Relaxed structures: Ia-3 Tm2O3(110) on P21/m HfS3(001)

1 cell of Tm2O3(110) on 4 of HfS3(001), with [1-11] along [1-20]; the film is strained by −1.7% and −2.0% in the plane and +2.0% along its normal. The learned potential PET-MAD placed the film on the substrate, for up to three pairs of terminations. DFT then relaxed up to 6 Å on each side of the interface, with the rest of the substrate held and the rest of the film rigid, and the same atoms of each slab alone.

The interface (24 Hf, 60 O, 72 S and 40 Tm atoms), relaxed in r2SCAN+rVV10:
196
Lattice="7.1818 5.0957 0 -7.1818 5.0957 0 0 0 57.6" pbc="T T F"
S -2.698 1.917 6.844
S 0.893 1.917 6.844
S -6.282 4.937 6.834
S -2.692 4.937 6.834
S 0.899 4.937 6.834
S 4.49 4.937 6.834
S -2.698 7.013 6.844
S 0.893 7.013 6.844
Hf -0.899 0.877 8.393
Hf -4.49 5.973 8.393
Hf -0.899 5.973 8.393
Hf 2.691 5.973 8.393
S -4.49 3.425 9.293
S -0.899 3.425 9.293
S 2.692 3.425 9.293
S -0.899 8.521 9.293
S 0.897 0.874 10.241
S -2.694 5.97 10.241
S 0.897 5.97 10.241
S 4.487 5.97 10.241
Hf -2.693 3.424 11.138
Hf 0.898 3.424 11.138
Hf 4.489 3.424 11.138
Hf 0.898 8.519 11.138
S -0.898 2.38 12.683
S 2.693 2.38 12.683
S -4.489 4.452 12.699
S -0.898 4.452 12.699
S 2.693 4.452 12.699
S -0.898 7.475 12.683
S 2.693 7.475 12.683
S -0.898 9.548 12.699
S 0.898 1.025 15.741
S -2.693 6.12 15.741
S 0.898 6.12 15.741
S 4.489 6.121 15.741
S -2.693 3.098 15.757
S 0.898 3.098 15.757
S -2.693 8.193 15.757
S 0.898 8.193 15.757
Hf -0.898 2.054 17.302
Hf 2.693 2.054 17.302
Hf -0.898 7.149 17.302
Hf 2.693 7.149 17.302
S -4.489 4.603 18.203
S -0.898 4.603 18.203
S 2.693 4.603 18.203
S 6.284 4.603 18.203
S -2.693 2.053 19.155
S 0.898 2.053 19.155
S -2.693 7.149 19.155
S 0.898 7.149 19.155
Hf -6.284 4.602 20.057
Hf -2.693 4.602 20.057
Hf 0.898 4.602 20.057
Hf 4.489 4.602 20.057
S -4.489 3.558 21.602
S -0.898 3.558 21.602
S 2.693 3.558 21.602
S -4.489 5.631 21.617
S -0.898 5.631 21.617
S 2.693 5.631 21.617
S 6.284 5.631 21.617
S -0.898 8.654 21.602
S -2.693 2.203 24.66
S 0.898 2.203 24.66
S -2.693 4.276 24.675
S 0.898 4.276 24.675
S 4.489 4.276 24.675
S -2.693 7.299 24.66
S 0.898 7.299 24.66
S 0.898 9.372 24.675
Hf -4.489 3.232 26.221
Hf -0.898 3.232 26.221
Hf 2.693 3.232 26.221
Hf -0.898 8.328 26.221
S -0.895 0.693 27.129
S -4.489 5.777 27.137
S -0.904 5.782 27.137
S 2.694 5.776 27.129
S -2.692 3.236 28.085
S 0.894 3.238 28.082
S 4.488 3.234 28.079
S 0.899 8.334 28.079
Hf 0.89 0.69 28.997
Hf -2.702 5.775 28.995
Hf 0.902 5.794 28.982
Hf 4.496 5.787 28.991
S 6.29 4.736 30.517
S -0.91 6.837 30.519
S -4.491 6.864 30.495
S 2.697 6.857 30.487
S -0.898 1.708 30.564
S -4.483 4.792 30.625
S -0.887 4.762 30.594
S 2.673 4.788 30.569
O -2.883 2.629 33.134
Tm 2.996 3.458 33.183
O 4.749 4.705 33.225
O 0.942 7.021 33.158
O 1.083 2.532 33.376
Tm -0.904 3.246 33.4
Tm -0.878 8.264 33.37
O -2.791 7.067 33.471
O 0.579 9.771 33.513
Tm -4.778 3.494 33.596
O -0.845 4.793 34.787
Tm 4.285 6.096 34.774
O 2.547 4.607 34.912
Tm 0.932 1.013 35.031
O -4.327 5.081 35.067
Tm 0.902 6.095 35.117
O -1.035 2.05 35.167
Tm -2.484 6.122 35.403
O 2.613 7.427 35.429
O -0.734 7.571 35.405
Tm -0.659 3.559 36.752
O -6.505 4.717 36.819
O 4.591 5.187 36.816
O 1.219 2.355 36.884
Tm -4.499 3.886 36.99
Tm 2.706 3.93 37.006
O -3.003 7.446 37.095
O -2.464 4.684 37.156
O 0.794 5.143 37.151
Tm -1.115 8.689 37.25
O 2.74 7.429 38.523
Tm 0.701 1.061 38.579
O -1.064 2.523 38.605
Tm -2.688 6.118 38.847
Tm 4.493 6.12 38.846
O -0.743 7.138 38.785
O -4.636 5.101 38.912
O 2.869 4.62 39.089
Tm 1.104 6.082 39.116
O 6.243 4.81 39.169
Tm -4.29 3.578 40.448
O 1.019 1.969 40.563
O -2.374 4.782 40.605
O -2.91 7.522 40.559
Tm -0.899 3.2 40.712
Tm -0.906 8.366 40.719
O 0.574 4.79 40.825
O 4.37 7.078 40.867
O 1.108 7.537 40.876
Tm 2.491 3.567 40.983
O 6.324 4.817 42.261
Tm -2.883 6.067 42.321
O -4.649 4.624 42.351
O 2.848 5.1 42.513
Tm 0.904 1.024 42.585
Tm 0.902 6.123 42.585
O -1.045 7.141 42.659
O -0.726 2.519 42.82
Tm 4.691 6.171 42.848
O 2.665 2.327 42.907
Tm -0.685 8.675 44.187
O 0.694 4.705 44.293
O -2.566 5.159 44.303
O 1.23 7.45 44.347
Tm 2.71 3.875 44.45
Tm -4.478 3.942 44.458
O -3.003 2.358 44.565
O 4.715 4.716 44.611
O -6.395 5.176 44.607
Tm -1.089 3.564 44.721
O 2.729 2.32 46.056
Tm 0.707 6.182 46.14
O -1.035 7.653 46.172
O -0.745 2.05 46.333
O 2.55 5.096 46.445
Tm -2.68 6.106 46.383
Tm 4.49 6.141 46.393
Tm 1.109 0.958 46.642
O -4.321 4.575 46.661
O -0.918 4.795 46.734
Tm 2.902 3.607 48.045
O -2.911 2.41 48.209
O 4.807 4.8 48.164
O 1.022 7.058 48.209
Tm -0.919 3.286 48.401
O -2.792 7.031 48.446
Tm -0.873 8.323 48.354
O 1.105 2.427 48.459
O -6.541 4.825 48.496
Tm -4.642 3.616 48.787
O -0.913 4.85 49.91
O 2.527 4.583 49.969
Tm 4.245 6.074 49.954
Tm 0.919 1.112 50.112
Tm 0.936 6.122 50.19
O -1.026 1.83 50.357
O -4.346 5.251 50.352
Tm -2.413 6.206 50.391
O 2.647 7.371 50.527
O -0.79 7.642 50.47

The strained slab of Ia-3 Tm2O3(110) alone (60 O and 40 Tm atoms), relaxed in r2SCAN+rVV10:
100
Lattice="7.1818 5.0957 0 -7.1818 5.0957 0 0 0 30.72" pbc="T T F"
O -2.886 2.667 6.788
Tm 2.996 3.498 6.835
O 0.912 7.04 6.816
O 4.738 4.729 6.853
O 1.078 2.568 6.985
Tm -0.913 3.26 7.076
Tm -0.882 8.295 7.051
O -6.603 4.687 7.197
O -2.811 7.111 7.15
Tm -4.79 3.492 7.258
Tm 4.289 6.113 8.414
O -0.851 4.81 8.451
O 2.552 4.617 8.565
Tm 0.951 1.039 8.676
O -4.321 5.091 8.724
O -1.027 2.069 8.816
Tm 0.897 6.11 8.769
Tm -2.489 6.142 9.067
O 2.611 7.436 9.083
O -0.735 7.588 9.071
Tm -0.656 3.579 10.415
O 1.222 2.378 10.542
O -6.501 4.743 10.474
O 4.596 5.211 10.468
Tm -4.499 3.904 10.648
Tm 2.711 3.953 10.666
O -2.464 4.702 10.818
O 0.797 5.162 10.809
O -3.001 7.468 10.759
Tm -1.11 8.713 10.911
Tm 0.705 1.083 12.243
O 2.744 7.45 12.188
O -1.06 2.544 12.269
O -0.739 7.16 12.449
Tm -2.684 6.139 12.511
Tm 4.497 6.142 12.511
O -4.631 5.122 12.576
O 2.873 4.641 12.753
O 6.247 4.831 12.833
Tm 1.108 6.103 12.78
Tm -4.285 3.599 14.112
O 1.023 1.99 14.227
O -2.906 7.543 14.223
O -2.369 4.803 14.269
Tm -0.895 3.221 14.376
Tm -0.902 8.387 14.384
O -2.807 2.003 14.531
O 0.578 4.811 14.489
O 1.113 7.558 14.54
Tm 2.495 3.588 14.647
O 6.328 4.838 15.925
O -4.644 4.645 16.015
Tm -2.879 6.088 15.985
Tm 0.908 1.045 16.249
O 2.852 5.122 16.177
Tm 0.906 6.144 16.25
O -1.041 7.162 16.323
O -0.722 2.54 16.484
Tm 4.695 6.192 16.512
O 2.669 2.348 16.571
Tm -0.681 8.696 17.851
O 0.699 4.726 17.957
O -2.561 5.181 17.967
O 1.235 7.471 18.012
Tm 2.714 3.896 18.114
Tm -4.474 3.963 18.122
O -2.999 2.379 18.229
O 4.72 4.737 18.275
O -6.391 5.197 18.271
Tm -1.084 3.585 18.385
O 2.734 2.342 19.72
Tm 0.711 6.204 19.804
O -1.031 7.674 19.836
O -0.741 2.071 19.997
Tm -2.676 6.128 20.047
O 2.554 5.117 20.109
Tm 4.494 6.162 20.057
Tm 1.114 0.979 20.306
O -4.317 4.596 20.325
O -0.914 4.817 20.398
Tm 2.907 3.628 21.709
O 4.812 4.821 21.828
O -2.906 2.432 21.873
O 1.027 7.079 21.873
Tm -0.869 8.345 22.018
O 1.109 2.449 22.123
Tm -0.915 3.307 22.065
O -2.787 7.052 22.11
O -6.537 4.846 22.161
Tm -4.637 3.637 22.451
O 2.531 4.604 23.633
O -0.909 4.872 23.574
Tm 4.25 6.095 23.618
Tm 0.924 1.133 23.776
Tm 0.94 6.143 23.854
O -1.022 1.851 24.021
O -4.341 5.272 24.016
Tm -2.409 6.227 24.055
O -0.785 7.663 24.134
O 2.652 7.393 24.191

The interface (24 Hf, 60 O, 72 S and 40 Tm atoms), relaxed in r2SCAN+rVV10:
196
Lattice="7.1818 5.0957 0 -7.1818 5.0957 0 0 0 57.6" pbc="T T F"
S -2.698 1.917 6.879
S 0.893 1.917 6.879
S -6.282 4.937 6.87
S -2.692 4.937 6.87
S 0.899 4.937 6.87
S 4.49 4.937 6.87
S -2.698 7.013 6.879
S 0.893 7.013 6.879
Hf -0.899 0.877 8.428
Hf -4.49 5.973 8.428
Hf -0.899 5.973 8.428
Hf 2.691 5.973 8.428
S -4.49 3.425 9.329
S -0.899 3.425 9.329
S 2.692 3.425 9.329
S -0.899 8.521 9.329
S 0.897 0.874 10.277
S -2.694 5.97 10.277
S 0.897 5.97 10.277
S 4.487 5.97 10.277
Hf -2.693 3.424 11.174
Hf 0.898 3.424 11.174
Hf 4.489 3.424 11.174
Hf 0.898 8.519 11.174
S -0.898 2.38 12.719
S 2.693 2.38 12.719
S -4.489 4.452 12.735
S -0.898 4.452 12.735
S 2.693 4.452 12.735
S -0.898 7.475 12.719
S 2.693 7.475 12.719
S -0.898 9.548 12.735
S 0.898 1.025 15.777
S -2.693 3.098 15.792
S 0.898 3.098 15.792
S -2.693 6.12 15.777
S 0.898 6.12 15.777
S 4.489 6.121 15.777
S -2.693 8.193 15.792
S 0.898 8.193 15.792
Hf -0.898 2.054 17.338
Hf 2.693 2.054 17.338
Hf -0.898 7.149 17.338
Hf 2.693 7.149 17.338
S -4.489 4.603 18.239
S -0.898 4.603 18.239
S 2.693 4.603 18.239
S 6.284 4.603 18.239
S -2.693 2.053 19.191
S 0.898 2.053 19.191
S -2.693 7.149 19.191
S 0.898 7.149 19.191
Hf -6.284 4.602 20.092
Hf -2.693 4.602 20.092
Hf 0.898 4.602 20.092
Hf 4.489 4.602 20.092
S -4.489 3.558 21.638
S -0.898 3.558 21.638
S 2.693 3.558 21.638
S -0.898 8.654 21.638
S -4.489 5.631 21.653
S -0.898 5.631 21.653
S 2.693 5.631 21.653
S 6.284 5.631 21.653
S -2.693 2.203 24.695
S 0.898 2.203 24.695
S -2.693 4.276 24.711
S 0.898 4.276 24.711
S 4.489 4.276 24.711
S -2.693 7.299 24.695
S 0.898 7.299 24.695
S 0.898 9.372 24.711
Hf -4.489 3.232 26.256
Hf -0.898 3.232 26.256
Hf 2.693 3.232 26.256
Hf -0.898 8.328 26.256
S -0.899 0.686 27.159
S -4.486 5.786 27.162
S -0.895 5.781 27.174
S 2.69 5.778 27.169
S -2.692 3.228 28.113
S 0.901 3.234 28.117
S 4.487 3.226 28.12
S 0.895 8.327 28.115
Hf 0.896 0.686 29.022
Hf -2.702 5.777 29.027
Hf 0.903 5.791 29.026
Hf 4.496 5.765 29.022
S -4.491 4.708 30.505
S 6.283 4.728 30.546
S -0.908 1.704 30.567
S -0.872 4.72 30.561
S 2.676 4.733 30.595
S -4.48 6.773 30.63
S -0.909 6.795 30.637
S 2.703 6.809 30.595
O 0.97 9.477 33.049
O -2.842 4.596 33.149
Tm -1.219 3.177 33.224
O 4.616 3.862 33.27
O 0.712 2.26 33.362
Tm 2.655 8.22 33.439
Tm 2.663 3.157 33.464
O 1.069 6.744 33.633
Tm -0.628 8.194 33.637
O 4.473 6.937 33.689
Tm -6.118 5.697 34.787
O 2.453 4.523 35.025
O -4.23 6.905 35.049
O -0.843 4.082 35.08
Tm 4.49 5.323 35.102
Tm -2.724 5.333 35.187
O -4.616 4.104 35.349
O -1.223 6.88 35.326
O -0.679 9.61 35.31
Tm 0.652 5.683 35.445
O 4.519 6.868 36.706
O 0.716 1.613 36.796
Tm 2.446 3.072 36.814
O 1.038 7.189 36.981
Tm -0.925 3.091 37.059
O 4.318 4.115 37.104
Tm -0.909 8.213 37.055
Tm -4.288 3.138 37.307
O -2.557 4.585 37.291
O 0.832 4.405 37.376
Tm 4.671 5.654 38.639
O -1.131 6.78 38.745
O 2.791 2.139 38.755
O -0.595 9.525 38.799
Tm 0.878 0.922 38.91
Tm 0.885 5.95 38.901
O -4.829 4.433 39.017
O -1.039 2.155 39.059
O 2.89 6.791 39.062
Tm -2.914 5.639 39.173
O 0.915 4.408 40.451
O 4.292 4.598 40.532
Tm -1.125 8.232 40.506
O -2.568 4.118 40.713
Tm 2.667 3.099 40.774
O 0.721 7.175 40.839
Tm 2.668 8.193 40.775
O 1.044 1.599 41.016
Tm -0.721 3.061 41.044
O -2.764 6.885 41.097
Tm 1.067 5.653 42.376
O -4.735 4.501 42.486
O 2.983 6.857 42.532
O -0.806 9.139 42.49
Tm -2.732 5.345 42.647
Tm 4.457 5.275 42.639
O -1.252 1.769 42.753
O 2.545 4.057 42.794
O -0.717 4.516 42.803
Tm 0.666 0.546 42.91
O -2.683 6.892 44.189
Tm 2.473 8.142 44.248
O 0.708 6.699 44.278
O 1.022 2.08 44.44
Tm -0.923 3.102 44.513
Tm -0.921 8.194 44.512
O -2.871 4.12 44.587
O 4.63 4.594 44.747
Tm 2.865 3.15 44.776
O 0.839 9.498 44.835
Tm -2.513 5.665 46.192
O -1.122 1.678 46.277
O -0.609 4.428 46.322
O 2.791 7.247 46.303
Tm 0.871 6.025 46.442
Tm 0.889 0.821 46.463
O 2.365 4.418 46.575
O -4.304 6.804 46.624
O -1.031 7.296 46.639
Tm 4.266 5.615 46.701
Tm -1.087 3.137 48.086
O -2.853 4.607 48.135
O 0.917 9.473 48.099
O 0.723 2.021 48.445
O 4.612 4.144 48.372
Tm 2.676 8.163 48.4
Tm 2.649 3.082 48.489
O 1.021 6.59 48.625
O 4.453 6.875 48.688
Tm -0.742 8.115 48.796
Tm -6.027 5.548 49.996
O -4.187 6.744 50.048
O -0.788 3.99 50.121
Tm -2.719 5.222 50.248
Tm 4.496 5.374 50.182
O 2.536 4.574 50.289
O -4.542 3.934 50.421
O 6.441 4.677 50.498
Tm 0.607 5.513 50.464
O -1.142 6.764 50.455

The strained slab of Ia-3 Tm2O3(110) alone (60 O and 40 Tm atoms), relaxed in r2SCAN+rVV10:
100
Lattice="7.1818 5.0957 0 -7.1818 5.0957 0 0 0 30.72" pbc="T T F"
O 0.972 9.473 6.745
O -2.823 4.576 6.817
Tm -1.226 3.158 6.928
O 4.614 3.847 6.947
O 0.724 2.275 6.99
Tm 2.649 8.235 7.129
Tm 2.669 3.157 7.17
O 1.069 6.749 7.323
Tm -0.625 8.209 7.329
O 4.468 6.933 7.388
Tm -6.125 5.704 8.447
O 2.451 4.518 8.718
O -4.235 6.903 8.735
O -0.844 4.067 8.764
Tm 4.487 5.323 8.795
Tm -2.723 5.331 8.86
O -4.615 4.11 9.029
O -1.226 6.878 9.018
O -0.681 9.616 8.997
Tm 0.649 5.688 9.13
O 4.515 6.869 10.398
O 0.712 1.616 10.483
Tm 2.441 3.07 10.509
O 1.037 7.192 10.669
Tm -0.911 8.214 10.746
Tm -0.928 3.092 10.753
O 4.316 4.115 10.795
Tm -4.291 3.142 10.994
O -2.561 4.591 10.974
O 0.828 4.407 11.065
Tm 4.67 5.656 12.334
O -1.133 6.782 12.441
O 2.789 2.14 12.45
O -0.597 9.527 12.495
Tm 0.876 0.923 12.605
Tm 0.883 5.952 12.597
O -4.83 4.435 12.712
O -1.041 2.157 12.755
O 2.888 6.793 12.758
Tm -2.916 5.641 12.868
O 0.913 4.41 14.146
O 4.29 4.6 14.227
Tm -1.126 8.234 14.201
O -2.57 4.12 14.408
Tm 2.666 3.101 14.469
O 0.719 7.177 14.534
Tm 2.667 8.195 14.47
O 1.042 1.601 14.711
Tm -0.723 3.063 14.739
O -2.766 6.887 14.792
Tm 1.065 5.655 16.071
O -4.737 4.503 16.182
O 2.981 6.859 16.228
O -0.808 9.141 16.186
Tm -2.733 5.347 16.342
Tm 4.455 5.277 16.335
O -1.253 1.771 16.448
O 2.543 4.059 16.489
O -0.719 4.518 16.499
Tm 0.664 0.548 16.605
O -2.685 6.894 17.884
Tm 2.472 8.144 17.943
O 0.706 6.701 17.973
O 1.02 2.082 18.135
Tm -0.925 3.104 18.208
Tm -0.923 8.196 18.207
O -2.872 4.122 18.282
O 4.628 4.596 18.442
Tm 2.864 3.152 18.471
O 0.838 9.499 18.53
Tm -2.515 5.667 19.887
O -1.124 1.68 19.972
O -0.611 4.429 20.018
O 2.79 7.249 19.998
Tm 0.869 6.027 20.137
Tm 0.888 0.823 20.158
O 2.364 4.42 20.27
O -4.306 6.806 20.32
O -1.033 7.298 20.335
Tm 4.264 5.617 20.396
Tm -1.089 3.139 21.782
O -2.855 4.609 21.83
O 0.915 9.475 21.794
O 0.721 2.023 22.14
O 4.61 4.146 22.067
Tm 2.675 8.165 22.095
Tm 2.648 3.084 22.184
O 1.02 6.592 22.32
O 4.452 6.876 22.384
Tm -0.744 8.117 22.491
Tm -6.028 5.55 23.691
O -4.189 6.745 23.743
O -0.79 3.991 23.816
Tm -2.721 5.224 23.943
Tm 4.494 5.376 23.877
O 2.534 4.576 23.984
O -4.544 3.936 24.116
O 6.439 4.679 24.193
Tm 0.605 5.514 24.159
O -1.143 6.766 24.151
